Relaxed crystal structures

UV2O8 (Pnma), relaxed in r2SCAN:
{"group": "Pnma", "cell": {"a": 5.759, "b": 11.948, "c": 10.718}, "sites": [["U", "4c", 0.0664, 0.25, 0.1018], ["V", "8d", 0.17, 0.5717, 0.1683], ["O", "4c", 0.2993, 0.25, 0.9953], ["O", "4c", 0.3308, 0.25, 0.2849], ["O", "8d", 0.065, 0.1144, 0.7376], ["O", "8d", 0.1419, 0.6309, 0.0293], ["O", "8d", 0.1661, 0.0659, 0.1556]]}

Ba2CuUO6 (I4/m), relaxed in r2SCAN:
{"group": "I4/m", "cell": {"a": 5.753, "c": 8.982}, "sites": [["Cu", "2a", 0, 0, 0], ["U", "2b", 0, 0, 0.5], ["Ba", "4d", 0, 0.5, 0.25], ["O", "4e", 0, 0, 0.2745], ["O", "8h", 0.2633, 0.2209, 0]]}

KBaMnUO6 (P4/nmm), relaxed in r2SCAN:
{"group": "P4/nmm", "origin": 2, "cell": {"a": 5.728, "c": 8.696}, "sites": [["K", "2a", 0.75, 0.25, 0], ["Ba", "2b", 0.75, 0.25, 0.5], ["U", "2c", 0.25, 0.25, 0.2403], ["Mn", "2c", 0.25, 0.25, 0.7597], ["O", "2c", 0.25, 0.25, 0.0148], ["O", "2c", 0.25, 0.25, 0.4715], ["O", "8j", 0.5133, 0.5133, 0.256]]}

KBaNiUO6 (P4/nmm), relaxed in r2SCAN:
{"group": "P4/nmm", "origin": 2, "cell": {"a": 5.666, "c": 8.501}, "sites": [["K", "2a", 0.75, 0.25, 0], ["Ba", "2b", 0.75, 0.25, 0.5], ["U", "2c", 0.25, 0.25, 0.2373], ["Ni", "2c", 0.25, 0.25, 0.759], ["O", "2c", 0.25, 0.25, 0.0055], ["O", "2c", 0.25, 0.25, 0.477], ["O", "8j", 0.5133, 0.5133, 0.2525]]}

Na2USiO6 (P21/m), relaxed in r2SCAN:
{"group": "P2_1/m", "cell": {"a": 6.251, "b": 6.913, "c": 6.685, "beta": 101.08}, "sites": [["U", "2e", 0.0216, 0.25, 0.1386], ["Si", "2e", 0.9033, 0.25, 0.6509], ["Na", "4f", 0.5738, 1.0037, 0.2998], ["O", "2e", 0.3177, 0.25, 0.1641], ["O", "2e", 0.7237, 0.25, 0.1025], ["O", "4f", -0.015, 0.0725, 0.8131], ["O", "2e", 0.0549, 0.25, 0.4782], ["O", "2e", 0.6454, 0.25, 0.5669]]}

Na2USiO6 (P-1), relaxed in r2SCAN:
{"group": "P-1", "cell": {"a": 6.419, "b": 6.91, "c": 6.663, "alpha": 89.15, "beta": 103.06, "gamma": 100.55}, "sites": [["U", "2i", 0.0138, 0.251, 0.1384], ["Si", "2i", 0.8974, 0.2508, 0.6453], ["Na", "2i", 0.4704, 0.0371, 0.2672], ["Na", "2i", 0.6208, 0.5389, 0.3314], ["O", "2i", 0.3091, 0.3189, 0.1723], ["O", "2i", 0.7171, 0.1832, 0.09], ["O", "2i", 0.9334, 0.0648, 0.8025], ["O", "2i", 1.0167, 0.4299, 0.8184], ["O", "2i", 0.0491, 0.2609, 0.4785], ["O", "2i", 0.6456, 0.2508, 0.553]]}

Na2USiO6 (P42/m), relaxed in r2SCAN:
{"group": "P4_2/m", "cell": {"a": 5.335, "c": 9.427}, "sites": [["Na", "2c", 0, 0.5, 0], ["Na", "2e", 0, 0, 0.25], ["U", "2d", 0, 0.5, 0.5], ["Si", "2f", 0.5, 0.5, 0.25], ["O", "4j", 0.1927, 0.1516, 0], ["O", "8k", 0.2828, 0.3546, 0.3424]]}

BaUSiO6 (P42/m), relaxed in r2SCAN:
{"group": "P4_2/m", "cell": {"a": 5.42, "c": 10.151}, "sites": [["Ba", "2e", 0, 0, 0.25], ["U", "2d", 0, 0.5, 0.5], ["Si", "2f", 0.5, 0.5, 0.25], ["O", "4j", 0.1931, 0.1412, 0], ["O", "8k", 0.2651, 0.3998, 0.3375]]}

KNaUSiO6 (P42/m), relaxed in r2SCAN:
{"group": "P4_2/m", "cell": {"a": 5.439, "c": 9.74}, "sites": [["Na", "2c", 0, 0.5, 0], ["K", "2e", 0, 0, 0.25], ["U", "2d", 0, 0.5, 0.5], ["Si", "2f", 0.5, 0.5, 0.25], ["O", "4j", 0.1966, 0.148, 0], ["O", "8k", 0.2809, 0.3767, 0.3438]]}

KBaNiUO6 (P4/nmm), relaxed in r2SCAN+U:
{"group": "P4/nmm", "origin": 2, "cell": {"a": 5.689, "c": 8.508}, "sites": [["K", "2a", 0.75, 0.25, 0], ["Ba", "2b", 0.75, 0.25, 0.5], ["U", "2c", 0.25, 0.25, 0.2383], ["Ni", "2c", 0.25, 0.25, 0.7578], ["O", "2c", 0.25, 0.25, 0.0078], ["O", "2c", 0.25, 0.25, 0.4769], ["O", "8j", 0.5126, 0.5126, 0.2537]]}
